Relaxed crystal structures

Cu3O4 (C2/m), relaxed in r2SCAN+U:
{"group": "C2/m", "cell": {"a": 11.005, "b": 2.823, "c": 5.004, "beta": 110.9}, "sites": [["Cu", "2a", 0, 0, 0], ["Cu", "4i", 0.3643, 0, 0.3976], ["O", "4i", 0.1267, 0, 0.8393], ["O", "4i", 0.1355, 0, 0.3507]]}

Y2Cu3O6 (C2/m), relaxed in r2SCAN+U:
{"group": "C2/m", "cell": {"a": 7.882, "b": 7.637, "c": 8.852, "beta": 103.86}, "sites": [["Y", "4i", 0.0444, 0, 0.2111], ["Y", "4i", 0.4495, 0, 0.7905], ["Cu", "4e", 0.25, 0.25, 0], ["Cu", "8j", 0.1565, 0.2514, 0.6173], ["O", "4g", 0, 0.205, 0], ["O", "4i", 0.1656, 0, 0.6639], ["O", "4i", 0.2972, 0, 0.9933], ["O", "4i", 0.3251, 0, 0.326], ["O", "8j", 0.0844, 0.254, 0.3491]]}

YCuO2 (Pnma), no spin, relaxed in r2SCAN+U:
{"group": "Pnma", "cell": {"a": 22.574, "b": 3.511, "c": 5.823}, "sites": [["Y", "4c", 0.0643, 0.25, 0.0872], ["Y", "4c", 0.3007, 0.25, 0.6721], ["Cu", "4c", 0.1688, 0.25, 0.661], ["Cu", "4c", 0.4254, 0.25, 0.0856], ["O", "4c", 0.1592, 0.25, 0.9769], ["O", "4c", 0.2225, 0.25, 0.4125], ["O", "4c", 0.3993, 0.25, 0.7902], ["O", "4c", 0.4642, 0.25, 0.3609]]}

YCuO2 (P21/m), no spin, relaxed in r2SCAN+U:
{"group": "P2_1/m", "cell": {"a": 13.506, "b": 3.509, "c": 11.431, "beta": 69.4}, "sites": [["Y", "2e", 0.1211, 0.25, 0.9505], ["Y", "2e", 0.1205, 0.25, 0.4567], ["Y", "2e", 0.3609, 0.75, 0.8746], ["Y", "2e", 0.3603, 0.75, 0.3531], ["Cu", "2e", 0.0376, 0.75, 0.7347], ["Cu", "2e", 0.2009, 0.75, 0.173], ["Cu", "2e", 0.2814, 0.25, 0.6413], ["Cu", "2e", 0.4206, 0.25, 0.1106], ["O", "2e", 0.0404, 0.75, 0.8921], ["O", "2e", 0.0369, 0.75, 0.5749], ["O", "2e", 0.1915, 0.75, 0.017], ["O", "2e", 0.2058, 0.75, 0.3324], ["O", "2e", 0.2865, 0.25, 0.7972], ["O", "2e", 0.2823, 0.25, 0.481], ["O", "2e", 0.3971, 0.25, 0.9649], ["O", "2e", 0.4581, 0.25, 0.2552]]}

YCuO2 (P21/m), relaxed in r2SCAN+U:
{"group": "P2_1/m", "cell": {"a": 31.299, "b": 3.518, "c": 11.424, "beta": 81.37}, "sites": [["Y", "2e", 0.0493, 0.25, 0.9798], ["Y", "2e", 0.0494, 0.25, 0.4794], ["Y", "2e", 0.1479, 0.75, 0.9386], ["Y", "2e", 0.1481, 0.75, 0.4392], ["Y", "2e", 0.2466, 0.25, 0.8994], ["Y", "2e", 0.2467, 0.25, 0.3975], ["Y", "2e", 0.3453, 0.75, 0.8592], ["Y", "2e", 0.3454, 0.75, 0.3631], ["Y", "2e", 0.4431, 0.25, 0.8409], ["Y", "2e", 0.4434, 0.25, 0.3198], ["Cu", "2e", 0.0165, 0.75, 0.7431], ["Cu", "2e", 0.0824, 0.75, 0.2161], ["Cu", "2e", 0.115, 0.25, 0.7024], ["Cu", "2e", 0.1807, 0.25, 0.1756], ["Cu", "2e", 0.214, 0.75, 0.6616], ["Cu", "2e", 0.2802, 0.75, 0.1357], ["Cu", "2e", 0.312, 0.25, 0.6226], ["Cu", "2e", 0.3782, 0.25, 0.1001], ["Cu", "2e", 0.4107, 0.75, 0.5883], ["Cu", "2e", 0.4674, 0.75, 0.0915], ["O", "2e", 0.0164, 0.75, 0.9028], ["O", "2e", 0.0165, 0.75, 0.5833], ["O", "2e", 0.0822, 0.75, 0.0565], ["O", "2e", 0.0824, 0.75, 0.3759], ["O", "2e", 0.1149, 0.25, 0.8621], ["O", "2e", 0.1152, 0.25, 0.5426], ["O", "2e", 0.1804, 0.25, 0.0161], ["O", "2e", 0.1812, 0.25, 0.3352], ["O", "2e", 0.2135, 0.75, 0.8215], ["O", "2e", 0.2142, 0.75, 0.5015], ["O", "2e", 0.2788, 0.75, 0.9766], ["O", "2e", 0.281, 0.75, 0.2955], ["O", "2e", 0.3116, 0.25, 0.7815], ["O", "2e", 0.3126, 0.25, 0.4627], ["O", "2e", 0.3738, 0.25, 0.942], ["O", "2e", 0.3805, 0.25, 0.2604], ["O", "2e", 0.4123, 0.75, 0.746], ["O", "2e", 0.4119, 0.75, 0.4281], ["O", "2e", 0.4575, 0.75, 0.9402], ["O", "2e", 0.4832, 0.75, 0.2449]]}

YCuO2 (Pmmn), relaxed in r2SCAN+U:
{"group": "Pmmn", "origin": 2, "cell": {"a": 3.546, "b": 3.98, "c": 7.525}, "sites": [["Y", "2a", 0.25, 0.25, 0.154], ["Cu", "2a", 0.25, 0.25, 0.5808], ["O", "2b", 0.25, 0.75, 0.0413], ["O", "2b", 0.25, 0.75, 0.6416]]}

YCuO2 (C2/m), relaxed in r2SCAN+U:
{"group": "C2/m", "cell": {"a": 17.928, "b": 3.554, "c": 8.503, "beta": 104.14}, "sites": [["Y", "4i", 0.6885, 0, 0.3427], ["Y", "4i", 0.6865, 0, 0.843], ["Cu", "4i", 0.0895, 0, 0.0438], ["Cu", "4i", 0.0014, 0, 0.2335], ["O", "4i", 0.1065, 0, 0.2731], ["O", "4i", 0.1038, 0, 0.8301], ["O", "4i", 0.2746, 0, 0.3879], ["O", "4i", 0.2698, 0, 0.885]]}

YCuO2 (P21/m), relaxed in r2SCAN+U:
{"group": "P2_1/m", "cell": {"a": 19.324, "b": 3.514, "c": 11.429, "beta": 75.87}, "sites": [["Y", "2e", 0.0815, 0.25, 0.9677], ["Y", "2e", 0.0814, 0.25, 0.4653], ["Y", "2e", 0.2446, 0.75, 0.9005], ["Y", "2e", 0.2443, 0.75, 0.4049], ["Y", "2e", 0.4063, 0.25, 0.856], ["Y", "2e", 0.4062, 0.25, 0.335], ["Cu", "2e", 0.0278, 0.75, 0.7383], ["Cu", "2e", 0.137, 0.75, 0.1948], ["Cu", "2e", 0.1892, 0.25, 0.6732], ["Cu", "2e", 0.2988, 0.25, 0.1328], ["Cu", "2e", 0.3525, 0.75, 0.6122], ["Cu", "2e", 0.4462, 0.75, 0.1003], ["O", "2e", 0.0275, 0.75, 0.898], ["O", "2e", 0.0274, 0.75, 0.5784], ["O", "2e", 0.1351, 0.75, 0.0361], ["O", "2e", 0.1378, 0.75, 0.3545], ["O", "2e", 0.1891, 0.25, 0.8319], ["O", "2e", 0.1899, 0.25, 0.5132], ["O", "2e", 0.2918, 0.25, 0.9758], ["O", "2e", 0.3023, 0.25, 0.2926], ["O", "2e", 0.3554, 0.75, 0.7693], ["O", "2e", 0.354, 0.75, 0.4519], ["O", "2e", 0.4301, 0.75, 0.9515], ["O", "2e", 0.4721, 0.75, 0.2495]]}

YCuO2 (P21/m), relaxed in r2SCANh:
{"group": "P2_1/m", "cell": {"a": 31.32, "b": 3.52, "c": 11.337, "beta": 81.44}, "sites": [["Y", "2e", 0.0493, 0.25, 0.9799], ["Y", "2e", 0.0493, 0.25, 0.4796], ["Y", "2e", 0.1479, 0.75, 0.939], ["Y", "2e", 0.148, 0.75, 0.4396], ["Y", "2e", 0.2465, 0.25, 0.9], ["Y", "2e", 0.2466, 0.25, 0.398], ["Y", "2e", 0.3452, 0.75, 0.8592], ["Y", "2e", 0.3452, 0.75, 0.3635], ["Y", "2e", 0.4429, 0.25, 0.8414], ["Y", "2e", 0.4433, 0.25, 0.3188], ["Cu", "2e", 0.0165, 0.75, 0.7432], ["Cu", "2e", 0.0823, 0.75, 0.2164], ["Cu", "2e", 0.115, 0.25, 0.7027], ["Cu", "2e", 0.1806, 0.25, 0.1761], ["Cu", "2e", 0.2139, 0.75, 0.6621], ["Cu", "2e", 0.2801, 0.75, 0.1362], ["Cu", "2e", 0.3118, 0.25, 0.623], ["Cu", "2e", 0.3774, 0.25, 0.1009], ["Cu", "2e", 0.4114, 0.75, 0.5877], ["Cu", "2e", 0.4676, 0.75, 0.0922], ["O", "2e", 0.0164, 0.75, 0.9026], ["O", "2e", 0.0164, 0.75, 0.5837], ["O", "2e", 0.0821, 0.75, 0.057], ["O", "2e", 0.0824, 0.75, 0.3758], ["O", "2e", 0.1149, 0.25, 0.8621], ["O", "2e", 0.1151, 0.25, 0.5432], ["O", "2e", 0.1804, 0.25, 0.0168], ["O", "2e", 0.1811, 0.25, 0.3354], ["O", "2e", 0.2135, 0.75, 0.8218], ["O", "2e", 0.2141, 0.75, 0.5023], ["O", "2e", 0.2788, 0.75, 0.9774], ["O", "2e", 0.2808, 0.75, 0.2958], ["O", "2e", 0.3115, 0.25, 0.7816], ["O", "2e", 0.3124, 0.25, 0.4634], ["O", "2e", 0.3737, 0.25, 0.9425], ["O", "2e", 0.3801, 0.25, 0.2605], ["O", "2e", 0.4122, 0.75, 0.7455], ["O", "2e", 0.4119, 0.75, 0.4279], ["O", "2e", 0.4572, 0.75, 0.9418], ["O", "2e", 0.4835, 0.75, 0.2444]]}
